Relaxed surfaces of PdTi2O6 (P42/mnm)

Miller indices refer to the conventional cell with roughly a = 4.6 Å, c = 9.1 Å. A slab's termination, or an adsorbate's site, needn't be the most stable one. Unless it was free, the lattice is the bulk crystal's, which may come from another functional.

A (100) slab with CO added as an adsorbate (1 C, 49 O, 8 Pd and 16 Ti atoms), relaxed in r2SCAN+U with the first 24 atoms held:
74
Lattice="-9.1649 0 0 -4.5825 -9.0412 0 0 0 23.3615" pbc="T T F"
O -8.565 -4.519 6.026
O -3.98 -4.52 6.026
O -8.401 -7.499 6.085
O -3.815 -7.499 6.086
O -8.393 -1.54 6.089
O -3.814 -1.54 6.087
Pd -9.17 -9.039 7.022
Pd -4.586 -9.039 7.022
Ti -8.979 -6.029 7.009
Ti -4.396 -6.03 7.008
Ti -8.977 -3.01 7.007
Ti -4.394 -3.011 7.005
O -5.579 -7.45 7.786
O -10.16 -7.449 7.788
O -10.159 -4.521 7.792
O -5.576 -4.521 7.791
O -5.579 -1.59 7.786
O -0.998 -1.591 7.784
O -12.414 -9.039 8.418
O -7.763 -6.038 8.416
O -3.18 -6.039 8.416
O -7.768 -3.002 8.421
O -3.185 -3.002 8.42
O -3.25 0 8.418
Ti -2.176 -1.521 9.245
Ti -11.341 -7.517 9.251
Ti -6.793 -7.509 9.268
Pd -11.403 -4.52 9.269
Pd -6.826 -4.52 9.296
Ti -6.789 -1.528 9.262
O -5.917 -9.03 10.039
O -5.917 -0.011 10.04
O -10.495 -6.061 10.149
O -10.494 -2.978 10.148
O -5.923 -6.045 10.19
O -5.926 -2.994 10.192
O -12.772 -7.521 10.687
O -8.192 -7.481 10.743
O -3.661 -4.519 10.73
O -8.192 -1.557 10.745
O -3.605 -1.52 10.688
O -8.173 -4.52 10.863
Ti -4.416 -6.058 11.546
Ti -4.419 -2.981 11.546
Pd -9.132 -9.029 11.551
Pd -9.134 -0.01 11.551
Ti -9.137 -6.001 11.666
Ti -9.138 -3.037 11.657
O -10.176 -7.577 12.357
O -5.526 -7.491 12.404
O -10.105 -4.517 12.444
O -5.523 -1.545 12.406
O -1.004 -1.463 12.367
O -5.144 -4.519 12.77
O -3.185 -6.185 12.947
O -3.184 -2.853 12.948
O -7.888 -8.998 13.053
O -7.892 -0.04 13.053
O -8.212 -6.274 13.285
O -8.203 -2.772 13.282
Ti -6.791 -7.51 13.726
Ti -6.796 -1.525 13.717
Pd -2.428 -4.518 13.827
Ti -11.266 -7.569 13.87
Ti -2.1 -1.469 13.871
Pd -7.526 -4.524 14.107
C -5.19 -4.519 14.196
O -5.982 -5.68 14.582
O -5.986 -3.367 14.585
O -6.302 -8.886 14.796
O -10.827 -6.105 14.793
O -1.661 -2.934 14.794
O -6.306 -0.15 14.795
O -4.062 -4.519 14.888

A (100) slab with CO added as an adsorbate (1 C, 49 O, 8 Pd and 16 Ti atoms), relaxed in r2SCAN+U with the first 24 atoms held:
74
Lattice="-9.1649 0 0 -4.5825 -9.0412 0 0 0 23.3615" pbc="T T F"
O -8.565 -4.519 6.026
O -3.98 -4.52 6.026
O -8.401 -7.499 6.085
O -3.815 -7.499 6.086
O -8.393 -1.54 6.089
O -3.814 -1.54 6.087
Pd -9.17 -9.039 7.022
Pd -4.586 -9.039 7.022
Ti -8.979 -6.029 7.009
Ti -4.396 -6.03 7.008
Ti -8.977 -3.01 7.007
Ti -4.394 -3.011 7.005
O -5.579 -7.45 7.786
O -10.16 -7.449 7.788
O -10.159 -4.521 7.792
O -5.576 -4.521 7.791
O -5.579 -1.59 7.786
O -0.998 -1.591 7.784
O -12.414 -9.039 8.418
O -7.763 -6.038 8.416
O -3.18 -6.039 8.416
O -7.768 -3.002 8.421
O -3.185 -3.002 8.42
O -3.25 0 8.418
Ti -2.178 -1.521 9.249
Ti -11.343 -7.515 9.258
Ti -6.789 -7.519 9.274
Pd -11.403 -4.52 9.281
Pd -6.816 -4.52 9.281
Ti -6.785 -1.518 9.264
O -10.509 -9.037 10.057
O -5.897 -6.062 10.142
O -10.49 -2.977 10.149
O -5.898 -2.978 10.142
O -1.344 -0.004 10.056
O -10.49 -6.062 10.15
O -12.776 -7.505 10.712
O -8.194 -7.477 10.718
O -8.193 -1.562 10.718
O -3.611 -1.534 10.712
O -8.205 -4.52 10.803
O -3.639 -4.521 10.798
Pd -9.105 -9.026 11.569
Ti -9.096 -5.99 11.636
Ti -4.476 -6.048 11.58
Ti -9.098 -3.043 11.625
Ti -4.479 -2.989 11.574
Pd -9.105 -0.013 11.569
O -10.054 -7.52 12.441
O -5.481 -7.528 12.418
O -5.523 -4.52 12.442
O -5.478 -1.513 12.421
O -0.885 -1.52 12.447
O -10.124 -4.519 12.461
O -7.865 -9.036 13.066
O -7.88 -6.107 13.102
O -3.283 -6.134 13.064
O -7.878 -2.935 13.1
O -3.28 -2.908 13.061
O -7.864 -0.006 13.064
Ti -11.271 -7.56 13.842
Ti -6.673 -7.517 13.836
Pd -6.861 -4.519 13.832
Ti -6.674 -1.523 13.834
Ti -2.107 -1.478 13.841
Pd -2.39 -4.519 13.92
O -6.255 -9.014 14.827
O -10.731 -6.105 14.818
O -6.049 -6.054 14.756
O -6.051 -2.986 14.755
O -1.575 -2.933 14.822
O -6.258 -0.025 14.827
C -3.557 -4.521 15.447
O -4.045 -4.516 16.456

A (100) slab with H2O added as an adsorbate (2 H, 49 O, 8 Pd and 16 Ti atoms), relaxed in r2SCAN+U with the first 24 atoms held:
75
Lattice="-9.1649 0 0 -4.5825 -9.0412 0 0 0 23.3615" pbc="T T F"
O -8.565 -4.519 6.026
O -3.98 -4.52 6.026
O -8.401 -7.499 6.085
O -3.815 -7.499 6.086
O -8.393 -1.54 6.089
O -3.814 -1.54 6.087
Pd -9.17 -9.039 7.022
Pd -4.586 -9.039 7.022
Ti -8.979 -6.029 7.009
Ti -4.396 -6.03 7.008
Ti -8.977 -3.01 7.007
Ti -4.394 -3.011 7.005
O -5.579 -7.45 7.786
O -10.16 -7.449 7.788
O -10.159 -4.521 7.792
O -5.576 -4.521 7.791
O -5.579 -1.59 7.786
O -0.998 -1.591 7.784
O -12.414 -9.039 8.418
O -7.763 -6.038 8.416
O -3.18 -6.039 8.416
O -7.768 -3.002 8.421
O -3.185 -3.002 8.42
O -3.25 0 8.418
Ti -6.771 -1.518 9.25
Ti -11.35 -7.515 9.262
Ti -6.77 -7.52 9.265
Pd -11.407 -4.515 9.286
Pd -6.818 -4.522 9.278
Ti -2.186 -1.525 9.262
O -5.906 -6.067 10.145
O -10.49 -2.974 10.148
O -5.935 -0.002 10.07
O -1.348 -0.002 10.067
O -10.494 -6.062 10.15
O -5.918 -2.974 10.15
O -12.776 -7.49 10.711
O -8.206 -7.508 10.707
O -8.198 -1.534 10.707
O -3.629 -1.549 10.723
O -8.225 -4.53 10.782
O -3.651 -4.498 10.805
Pd -13.683 -9.028 11.579
Ti -9.05 -6.049 11.585
Ti -4.45 -6.004 11.582
Ti -9.031 -2.999 11.588
Ti -4.55 -2.938 11.64
Pd -4.553 -0.014 11.593
O -10.053 -7.515 12.431
O -5.459 -7.513 12.44
O -10.105 -4.523 12.441
O -5.542 -4.532 12.432
O -0.874 -1.518 12.44
O -5.515 -1.518 12.495
O -7.831 -2.972 13.033
O -12.426 -9.006 13.062
O -7.852 -6.131 13.064
O -3.275 -6.089 13.078
O -3.299 -2.932 13.087
O -3.287 -0.007 13.073
Ti -11.249 -7.526 13.839
Ti -6.665 -7.538 13.84
Pd -11.44 -4.516 13.833
Pd -6.86 -4.549 13.829
Ti -2.133 -1.508 13.792
Ti -6.799 -1.509 14.032
O -10.784 -8.999 14.837
O -6.098 -6.087 14.787
O -10.658 -6.046 14.763
O -10.656 -2.955 14.769
O -6.066 -3.014 14.756
O -1.615 -0.028 14.807
H -9.07 -2.298 15.279
O -8.429 -1.559 15.403
H -9 -0.77 15.406

A (100) slab with H2O added as an adsorbate (2 H, 49 O, 8 Pd and 16 Ti atoms), relaxed in r2SCAN+U with the first 24 atoms held:
75
Lattice="-9.1649 0 0 -4.5825 -9.0412 0 0 0 23.3615" pbc="T T F"
O -8.565 -4.519 6.026
O -3.98 -4.52 6.026
O -8.401 -7.499 6.085
O -3.815 -7.499 6.086
O -8.393 -1.54 6.089
O -3.814 -1.54 6.087
Pd -9.17 -9.039 7.022
Pd -4.586 -9.039 7.022
Ti -8.979 -6.029 7.009
Ti -4.396 -6.03 7.008
Ti -8.977 -3.01 7.007
Ti -4.394 -3.011 7.005
O -5.579 -7.45 7.786
O -10.16 -7.449 7.788
O -10.159 -4.521 7.792
O -5.576 -4.521 7.791
O -5.579 -1.59 7.786
O -0.998 -1.591 7.784
O -12.414 -9.039 8.418
O -7.763 -6.038 8.416
O -3.18 -6.039 8.416
O -7.768 -3.002 8.421
O -3.185 -3.002 8.42
O -3.25 0 8.418
Ti -6.772 -1.513 9.245
Ti -11.354 -7.51 9.264
Ti -6.766 -7.484 9.276
Pd -11.398 -4.516 9.28
Pd -6.823 -4.524 9.289
Ti -2.189 -1.528 9.25
O -10.518 -9.039 10.057
O -5.907 -9.038 10.051
O -10.482 -2.972 10.14
O -10.504 -6.061 10.155
O -5.893 -6.064 10.15
O -5.918 -2.976 10.152
O -12.785 -7.514 10.72
O -8.204 -7.481 10.728
O -8.199 -1.541 10.716
O -3.614 -1.534 10.711
O -8.223 -4.536 10.809
O -3.642 -4.51 10.783
Pd -9.158 -0.017 11.548
Pd -9.138 -9.018 11.587
Ti -4.404 -6.037 11.646
Ti -9.004 -3.045 11.587
Ti -4.474 -2.986 11.559
Ti -9.151 -6.125 11.684
O -5.475 -7.517 12.428
O -10.116 -4.487 12.427
O -5.511 -4.536 12.449
O -5.501 -1.52 12.406
O -0.92 -1.536 12.404
O -10.126 -7.524 12.467
O -3.165 -6.063 13.034
O -7.886 -9.019 13.069
O -7.881 -6.096 13.105
O -7.835 -2.932 13.106
O -3.3 -2.917 13.071
O -7.995 -0.056 13.163
Ti -6.704 -7.523 13.828
Pd -6.842 -4.53 13.845
Pd -11.405 -4.448 13.845
Ti -2.124 -1.492 13.81
H -13.217 -8.899 13.886
Ti -6.564 -1.571 13.909
Ti -11.331 -7.405 14.228
O -6.209 -9.032 14.769
O -6.057 -6.082 14.771
O -10.489 -5.907 14.796
O -5.991 -3.033 14.8
O -1.519 -2.913 14.796
O -6.084 -0.057 14.772
O -12.817 -7.532 15.293
H -4.331 -6.842 15.37

A (100) slab with H2O added as an adsorbate (2 H, 49 O, 8 Pd and 16 Ti atoms), relaxed in r2SCAN+U with the first 24 atoms held:
75
Lattice="-9.1649 0 0 -4.5825 -9.0412 0 0 0 23.3615" pbc="T T F"
O -8.565 -4.519 6.026
O -3.98 -4.52 6.026
O -8.401 -7.499 6.085
O -3.815 -7.499 6.086
O -8.393 -1.54 6.089
O -3.814 -1.54 6.087
Pd -9.17 -9.039 7.022
Pd -4.586 -9.039 7.022
Ti -8.979 -6.029 7.009
Ti -4.396 -6.03 7.008
Ti -8.977 -3.01 7.007
Ti -4.394 -3.011 7.005
O -5.579 -7.45 7.786
O -10.16 -7.449 7.788
O -10.159 -4.521 7.792
O -5.576 -4.521 7.791
O -5.579 -1.59 7.786
O -0.998 -1.591 7.784
O -12.414 -9.039 8.418
O -7.763 -6.038 8.416
O -3.18 -6.039 8.416
O -7.768 -3.002 8.421
O -3.185 -3.002 8.42
O -3.25 0 8.418
Ti -11.344 -7.515 9.259
Ti -6.787 -7.52 9.273
Pd -11.402 -4.52 9.281
Pd -6.818 -4.52 9.281
Ti -6.783 -1.517 9.263
Ti -2.179 -1.522 9.25
O -10.509 -9.036 10.057
O -5.897 -6.063 10.137
O -5.898 -2.977 10.137
O -1.344 -0.005 10.057
O -10.491 -6.06 10.157
O -10.49 -2.978 10.155
O -12.778 -7.512 10.707
O -8.191 -7.471 10.723
O -8.19 -1.567 10.723
O -3.613 -1.527 10.706
O -8.205 -4.521 10.809
O -3.639 -4.521 10.795
Pd -9.105 -9.019 11.57
Ti -4.472 -6.053 11.573
Ti -9.097 -5.992 11.643
Ti -9.098 -3.041 11.631
Ti -4.473 -2.985 11.567
Pd -9.105 -0.021 11.571
O -10.051 -7.514 12.446
O -5.486 -7.536 12.413
O -5.531 -4.52 12.427
O -5.482 -1.505 12.415
O -10.11 -4.519 12.483
O -0.881 -1.526 12.452
O -7.863 -9.025 13.065
O -7.877 -6.104 13.121
O -3.296 -6.137 13.055
O -7.876 -2.937 13.118
O -3.295 -2.905 13.053
O -7.864 -0.017 13.066
Ti -6.673 -7.533 13.824
Pd -6.853 -4.519 13.828
Ti -6.674 -1.506 13.821
Ti -11.271 -7.539 13.857
Pd -2.4 -4.52 13.889
Ti -2.106 -1.501 13.855
O -5.989 -6.047 14.739
O -5.998 -2.993 14.743
O -6.256 -9.008 14.824
O -10.754 -6.09 14.795
O -1.595 -2.95 14.797
O -6.255 -0.031 14.823
H -4.506 -5.29 15.095
H -4.499 -3.748 15.102
O -3.885 -4.522 15.264

A (100) slab (48 O, 8 Pd and 16 Ti atoms), relaxed in r2SCAN+U with the first 24 atoms held:
72
Lattice="-9.1649 0 0 -4.5825 -9.0412 0 0 0 23.3615" pbc="T T F"
O -8.565 -4.519 6.026
O -3.98 -4.52 6.026
O -8.401 -7.499 6.085
O -3.815 -7.499 6.086
O -8.393 -1.54 6.089
O -3.814 -1.54 6.087
Pd -9.17 -9.039 7.022
Pd -4.586 -9.039 7.022
Ti -8.979 -6.029 7.009
Ti -4.396 -6.03 7.008
Ti -8.977 -3.01 7.007
Ti -4.394 -3.011 7.005
O -5.579 -7.45 7.786
O -10.16 -7.449 7.788
O -10.159 -4.521 7.792
O -5.576 -4.521 7.791
O -5.579 -1.59 7.786
O -0.998 -1.591 7.784
O -12.414 -9.039 8.418
O -7.763 -6.038 8.416
O -3.18 -6.039 8.416
O -7.768 -3.002 8.421
O -3.185 -3.002 8.42
O -3.25 0 8.418
Ti -11.351 -7.515 9.265
Ti -6.77 -7.518 9.263
Pd -11.402 -4.52 9.283
Pd -6.82 -4.52 9.283
Ti -6.767 -1.52 9.255
Ti -2.184 -1.522 9.256
O -10.514 -9.04 10.06
O -10.489 -6.064 10.15
O -5.906 -6.064 10.148
O -10.489 -2.975 10.149
O -5.907 -2.975 10.148
O -1.35 -0.001 10.059
O -12.782 -7.495 10.715
O -8.197 -7.497 10.715
O -8.197 -1.542 10.715
O -3.616 -1.545 10.715
O -8.221 -4.521 10.803
O -3.641 -4.521 10.803
Pd -13.694 -9.04 11.581
Ti -9.057 -6.042 11.608
Ti -4.477 -6.041 11.609
Ti -9.058 -2.994 11.599
Ti -4.478 -2.996 11.602
Pd -4.528 0 11.581
O -10.058 -7.522 12.441
O -5.477 -7.523 12.443
O -10.124 -4.52 12.443
O -5.539 -4.52 12.446
O -5.472 -1.517 12.447
O -0.889 -1.518 12.445
O -12.451 -9.039 13.071
O -7.871 -6.112 13.08
O -3.287 -6.111 13.08
O -7.87 -2.929 13.078
O -3.285 -2.93 13.077
O -3.285 -0.002 13.071
Pd -6.877 -4.519 13.841
Pd -2.29 -4.519 13.841
Ti -11.267 -7.529 13.857
Ti -6.685 -7.532 13.858
Ti -6.686 -1.507 13.856
Ti -2.102 -1.51 13.855
O -10.852 -9.04 14.836
O -10.679 -6.061 14.775
O -6.101 -6.061 14.775
O -6.105 -2.979 14.777
O -1.518 -2.979 14.776
O -1.686 0.001 14.837
